Relaxed structures from a DFT study of an O vacancy holding one H in amorphous InGaZnO4 (cooled at 3 K/ps)

They can include metastable forms and reference structures, such as a clean host or a free molecule. Learned potentials proposed many of the starting structures, and made any amorphous part.

A periodic cell (Ga24HIn24O95Zn24, charge +1), relaxed in HSE06:
168
Lattice="12.7568 0 0 0 12.7568 0 0 0 12.7568" pbc="T T T"
O 12.429 8.217 0.074
Zn 2.521 10.732 0.082
O 4.818 4.007 0.277
O 5.074 7.384 0.353
O 2.588 8.541 0.367
Ga 8.559 9.08 0.427
O 4.821 10.404 0.36
O 9.861 10.489 0.391
O 10.111 0.977 0.485
O 1.61 5.42 0.624
O 9.508 7.482 0.591
O 5.09 0.836 0.688
Zn 12.46 4.757 0.884
O 7.608 2.506 0.959
Zn 5.213 5.665 1.149
Ga 4.31 8.823 1.13
In 11.865 10.066 1.123
O 11.777 3.019 1.247
Ga 8.342 4.276 1.203
In 6.199 11.819 1.245
Zn 12.044 0.921 1.446
O 2.55 2.377 1.422
Zn 5.71 2.646 1.408
In 1.115 7.386 1.488
O 7.05 5.474 1.746
O 2.49 11.764 1.739
Zn 8.838 1.345 1.994
Zn 2.553 4.271 1.979
O 7.761 9.659 1.994
O 12.164 6.191 2.176
O 9.743 4.754 2.297
O 11.446 11.88 2.264
O 7.892 12.454 2.386
In 3.574 0.821 2.452
O 0.582 9.257 2.534
In 10.206 6.865 2.568
In 9.387 10.977 2.611
O 10.651 9.15 2.764
O 4.141 5.372 2.853
O 3.857 8.986 2.911
H 7.609 3.382 3.022
O 5.08 12.152 3.037
O 4.853 2.503 3.154
In 11.034 3.246 3.19
O 1.981 6.846 3.304
In 1.931 10.638 3.337
O 12.544 1.317 3.443
O 1.373 3.865 3.537
Ga 7.081 6.05 3.487
Ga 3.803 7.159 3.603
O 8.525 7.151 3.737
O 9.681 1.79 3.754
O 5.834 7.426 3.872
Zn 7.471 8.84 3.853
Ga 12.042 9.215 4.011
Zn 4.821 10.41 3.981
Zn 6.758 12.48 4.042
Ga 4.759 4.056 4.076
Ga 11.778 12.402 4.111
In 0.431 5.645 4.183
Ga 1.205 2.215 4.325
O 2.568 0.902 4.383
Zn 8.03 2.883 4.422
O 12.014 7.36 4.538
O 6.656 10.535 4.523
O 0.176 10.924 4.515
O 9.963 11.61 4.529
O 6.388 4.75 4.633
O 11.537 4.431 4.757
O 3.152 10.664 5.065
O 7.453 1.129 5.154
O 3.658 7.219 5.472
O 3.703 4.177 5.621
In 9.421 0.574 5.704
O 11.47 0.494 5.825
O 11.296 9.388 5.767
Zn 5.617 7.371 5.882
Zn 10.302 4.768 6.142
O 8.225 9.102 6.122
O 0.905 2.44 6.166
Ga 2.921 5.722 6.231
Ga 11.228 7.586 6.17
In 3.032 12.548 6.161
O 8.68 3.54 6.261
O 1.086 5.625 6.322
Zn 9.707 10.447 6.314
O 9.736 6.592 6.42
Zn 6.899 4.537 6.54
O 5.215 12.278 6.505
Zn 6.263 1.204 6.618
O 5.302 9.068 6.743
In 3.332 9.274 6.741
In 6.718 10.549 6.68
Ga 0.07 0.975 6.934
O 6.832 6.389 6.939
O 8.36 11.91 6.944
O 1.106 12.201 6.938
Ga 8.255 7.506 7.046
In 0.028 10.391 7.005
Zn 3.811 2.857 7.085
O 1.429 8.803 7.114
O 5.805 3.031 7.183
Zn 0.651 3.959 7.447
O 10.946 10.952 7.813
O 3.411 1.099 7.896
O 11.869 7.567 7.867
Ga 9.284 3.113 8.008
O 10.812 4.13 8.012
O 3.141 6.368 7.985
O 9.787 1.325 8.113
In 1.032 6.984 8.226
O 3.308 10.944 8.168
O 2.535 3.656 8.391
O 6.542 0.99 8.613
O 12.716 1.671 8.632
In 4.897 12.319 8.645
O 8.604 8.04 8.753
O 6.691 10.895 9.002
In 8.274 12.56 8.969
Ga 6.33 2.808 9.059
O 0.34 5.107 9.149
Zn 10.414 7.6 9.066
O 7.978 3.676 9.154
Ga 3.548 5.032 9.154
O 0.318 10.38 9.306
Ga 11.074 1.374 9.545
In 2.015 1.912 9.537
O 5.073 4.128 9.517
Ga 2.065 11.077 9.491
Ga 11.085 10.702 9.601
Ga 11.406 4.617 9.811
Zn 8.1 9.515 9.766
O 9.291 11.024 10.103
O 10.098 5.984 10.185
O 1.638 12.689 10.232
O 1.419 7.402 10.341
O 11.004 2.927 10.512
O 5.116 8.606 10.519
O 11.123 8.894 10.471
O 11.419 12.5 10.495
O 8.868 0.975 10.641
Zn 8.415 5.035 10.603
O 4.783 12.238 10.693
O 3.424 5.696 10.876
O 6.137 2.415 11.029
O 2.506 10.006 10.958
In 0.449 9.118 11.054
O 1.218 3.197 11.155
In 1.337 5.264 11.231
In 3.344 7.892 11.168
In 5.841 10.465 11.171
O 3.326 1.844 11.258
Ga 5.375 4.285 11.348
O 6.708 5.568 11.3
Ga 0.266 12.471 11.434
Zn 6.343 7.406 11.509
Ga 4.908 1.062 11.629
O 7.575 8.939 11.633
Zn 7.991 2.281 11.749
O 12.039 5.35 11.761
In 10.886 7.08 11.896
In 9.295 12.191 11.988
O 9.026 4.01 12.22
O 7.23 11.721 12.221
O 0.323 10.86 12.345
Zn 10.637 2.779 12.412
Ga 1.944 2.159 12.496
O 0.555 0.926 12.722
